Relaxed structures: I4/mmm SnF4(001) on Fd-3m ZnGa2O4(100)

2 cells of SnF4(001) on 1 of ZnGa2O4(100), with [1-10] along [011]; the film is strained by +2.4% and +2.4% in the plane and −0.4% along its normal. The learned potential PET-MAD placed the film on the substrate, for up to three pairs of terminations. DFT then relaxed up to 6 Å on each side of the interface, with the rest of the substrate held and the rest of the film rigid, and the same atoms of each slab alone.

The interface (40 F, 18 Ga, 36 O, 10 Sn and 9 Zn atoms), relaxed in r2SCAN+rVV10:
113
Lattice="5.8848 0 0 0 5.8848 0 0 0 51.84" pbc="T T F"
O 1.43 2.676 6.814
O 4.224 3.878 6.833
Ga 5.842 3.439 7.176
Zn 2.922 2.997 7.869
O 0.058 4.543 8.922
O 5.827 1.24 8.971
O 2.95 1.308 9.095
Ga 4.431 5.833 9.12
Ga 1.42 0.058 9.174
O 2.896 4.616 9.178
Zn 0.006 2.873 10.1
O 1.605 0.027 11.107
Ga 2.963 1.48 11.132
O 4.273 5.873 11.079
O 1.61 2.937 11.229
O 4.279 2.945 11.226
Ga 2.927 4.418 11.15
Zn 5.872 0.001 12.215
O 2.942 1.605 13.127
O 2.942 4.279 13.127
Ga 1.471 2.942 13.222
Ga 4.414 2.942 13.222
O 0 1.605 13.317
O 0 4.279 13.317
Zn 2.942 0 14.262
O 1.337 2.942 15.208
O 4.548 2.942 15.208
Ga 0 1.471 15.303
Ga 0 4.414 15.303
O 1.337 0 15.398
O 4.548 0 15.398
Zn 2.942 2.942 16.343
O 0 1.337 17.288
O 0 4.548 17.288
Ga 1.471 0 17.383
Ga 4.414 0 17.383
O 2.942 1.337 17.478
O 2.942 4.548 17.478
Zn 0 2.942 18.424
O 1.605 0 19.369
O 4.279 0 19.369
Ga 2.942 1.471 19.464
Ga 2.942 4.414 19.464
O 1.605 2.942 19.559
O 4.279 2.942 19.559
Zn 5.884 0.038 20.497
O 2.944 1.613 21.463
Ga 1.463 2.94 21.535
Ga 4.427 2.94 21.53
O 2.946 4.275 21.452
O 0.009 4.29 21.579
O 0.011 1.619 21.657
Zn 3.016 0.001 22.595
O 1.269 3.003 23.507
O 4.572 3.007 23.537
Ga 5.865 4.506 23.518
O 4.641 0.02 23.642
Ga 5.836 1.485 23.709
O 1.417 5.841 23.83
Zn 2.92 3.081 24.502
F 0.255 1.496 25.566
Ga 1.855 0.039 25.694
O 2.88 1.588 25.823
O 2.718 4.293 26.043
F 0.047 4.829 25.988
Sn 2.719 2.737 27.407
F 1.361 0.378 27.628
F 4.276 0.548 27.71
F 4.508 3.484 27.869
Sn 5.632 5.138 27.989
F 1.023 3.562 28.052
F 2.746 2.082 29.194
F 5.732 1.923 29.735
F 2.822 4.905 29.719
F 5.715 5.042 29.879
F 1.329 0.495 31.61
F 4.272 0.495 31.61
Sn 5.744 1.967 31.611
F 1.329 3.437 31.61
F 4.272 3.437 31.61
Sn 2.801 4.909 31.611
F 2.8 1.966 33.504
F 5.743 1.965 33.504
F 2.8 4.908 33.504
F 5.742 4.908 33.504
F 1.329 0.495 35.397
F 4.272 0.495 35.397
Sn 2.801 1.967 35.398
F 1.329 3.437 35.397
F 4.272 3.437 35.397
Sn 5.744 4.909 35.398
F 2.8 1.965 37.291
F 5.742 1.966 37.291
F 2.8 4.908 37.291
F 5.743 4.908 37.291
F 1.329 0.495 39.185
F 4.272 0.495 39.185
Sn 5.744 1.967 39.185
F 1.329 3.437 39.185
F 4.272 3.437 39.185
Sn 2.801 4.909 39.185
F 5.742 1.966 41.071
F 2.8 4.909 41.071
F 2.799 1.967 41.215
F 5.742 4.909 41.215
F 1.331 0.489 43.114
F 4.271 0.49 43.111
Sn 2.802 1.96 43.1
F 1.329 3.432 43.111
F 4.273 3.431 43.114
Sn 5.744 4.903 43.1
F 2.796 1.962 44.974
F 5.739 4.904 44.974

The strained slab of I4/mmm SnF4(001) alone (40 F and 10 Sn atoms), relaxed in r2SCAN+rVV10:
50
Lattice="5.8848 0 0 0 5.8848 0 0 0 33.6" pbc="T T F"
F 2.807 1.979 7.27
F 5.749 4.923 7.27
F 1.338 0.508 9.121
F 4.28 0.509 9.123
Sn 2.808 1.98 9.137
F 1.337 3.451 9.123
F 4.28 3.45 9.12
Sn 5.751 4.922 9.137
F 2.807 1.981 11.021
F 5.749 4.923 11.021
F 5.75 1.982 11.129
F 2.808 4.925 11.129
F 1.337 0.511 13.012
F 4.279 0.511 13.012
Sn 5.751 1.983 13.012
F 1.337 3.454 13.012
F 4.279 3.454 13.012
Sn 2.808 4.926 13.012
F 2.807 1.982 14.906
F 5.75 1.982 14.906
F 2.808 4.924 14.906
F 5.749 4.925 14.906
F 1.337 0.511 16.799
F 4.279 0.511 16.799
Sn 2.808 1.983 16.8
F 1.337 3.454 16.799
F 4.279 3.454 16.799
Sn 5.751 4.926 16.8
F 2.808 1.982 18.693
F 5.749 1.982 18.693
F 2.807 4.925 18.693
F 5.75 4.924 18.693
F 1.337 0.511 20.586
F 4.279 0.511 20.587
Sn 5.751 1.983 20.587
F 1.337 3.454 20.587
F 4.279 3.454 20.586
Sn 2.808 4.926 20.587
F 5.749 1.983 22.472
F 2.807 4.925 22.472
F 2.806 1.983 22.617
F 5.749 4.926 22.617
F 1.338 0.505 24.515
F 4.279 0.506 24.513
Sn 2.809 1.977 24.502
F 1.336 3.449 24.513
F 4.28 3.448 24.515
Sn 5.752 4.919 24.502
F 2.803 1.978 26.376
F 5.746 4.921 26.376

The interface (40 F, 18 Ga, 36 O, 10 Sn and 9 Zn atoms), relaxed in r2SCAN+rVV10:
113
Lattice="5.8848 0 0 0 5.8848 0 0 0 51.84" pbc="T T F"
O 1.332 3.342 6.644
O 4.409 5.254 7.032
Ga 5.814 4.226 7.115
Zn 2.412 2.984 8.111
Ga 4.343 5.882 8.833
O 5.83 1.241 8.961
O 2.846 1.336 9.05
O 0.041 4.487 9.048
O 2.821 4.586 9.187
Ga 1.335 0.024 9.277
Zn 5.871 2.815 10.114
O 4.246 0.009 10.993
Ga 2.969 1.47 11.145
Ga 2.954 4.426 11.146
O 1.597 0.03 11.155
O 1.618 2.926 11.23
O 4.271 2.94 11.229
Zn 5.804 0 12.19
O 2.942 1.605 13.124
O 2.942 4.279 13.124
Ga 1.471 2.942 13.219
Ga 4.414 2.942 13.219
O 0 1.605 13.314
O 0 4.279 13.314
Zn 2.942 0 14.26
O 1.337 2.942 15.205
O 4.548 2.942 15.205
Ga 0 1.471 15.3
Ga 0 4.414 15.3
O 1.337 0 15.395
O 4.548 0 15.395
Zn 2.942 2.942 16.34
O 0 1.337 17.286
O 0 4.548 17.286
Ga 1.471 0 17.381
Ga 4.414 0 17.381
O 2.942 1.337 17.476
O 2.942 4.548 17.476
Zn 0 2.942 18.421
O 1.605 0 19.366
O 4.279 0 19.366
Ga 2.942 1.471 19.461
Ga 2.942 4.414 19.461
O 1.605 2.942 19.556
O 4.279 2.942 19.556
Zn 0 5.856 20.504
O 2.942 4.273 21.445
O 2.949 1.609 21.451
Ga 1.461 2.943 21.53
Ga 4.424 2.959 21.523
O 5.878 1.602 21.6
O 0.009 4.265 21.652
Zn 3.04 5.872 22.572
O 1.304 2.893 23.486
O 4.539 2.93 23.532
Ga 5.848 1.401 23.55
Ga 5.876 4.396 23.718
O 4.648 5.845 23.652
O 1.4 0.011 23.779
Zn 2.962 2.726 24.542
F 5.553 1.62 25.573
Ga 1.745 5.78 25.649
O 0.568 4.308 25.682
O 2.217 1.671 25.939
F 3.26 4.616 25.865
Sn 0.754 2.711 26.915
F 4.525 0.52 27.534
F 1.786 5.704 27.637
F 4.948 3.583 27.744
F 2.386 3.323 28.024
Sn 3.549 4.918 28.121
F 0.55 1.778 28.558
F 3.543 1.77 29.892
F 0.593 4.728 29.887
F 3.574 4.828 30.011
F 2.071 0.32 31.768
F 5.014 0.32 31.768
Sn 3.543 1.792 31.769
F 2.071 3.263 31.768
F 5.014 3.263 31.768
Sn 0.601 4.734 31.769
F 0.599 1.791 33.663
F 3.542 1.79 33.662
F 0.6 4.733 33.662
F 3.542 4.734 33.663
F 2.071 0.32 35.556
F 5.014 0.32 35.556
Sn 0.601 1.792 35.556
F 2.071 3.263 35.556
F 5.014 3.263 35.556
Sn 3.543 4.734 35.556
F 0.6 1.79 37.45
F 3.542 1.791 37.45
F 0.599 4.734 37.45
F 3.542 4.733 37.45
F 2.071 0.32 39.343
F 5.014 0.32 39.343
Sn 3.543 1.792 39.344
F 2.071 3.263 39.343
F 5.014 3.263 39.343
Sn 0.601 4.734 39.344
F 3.542 1.792 41.229
F 0.599 4.734 41.229
F 0.599 1.792 41.373
F 3.541 4.734 41.373
F 2.071 0.315 43.27
F 5.015 0.314 43.272
Sn 0.602 1.785 43.259
F 2.073 3.257 43.272
F 5.013 3.258 43.27
Sn 3.544 4.728 43.259
F 0.596 1.787 45.132
F 3.538 4.729 45.132
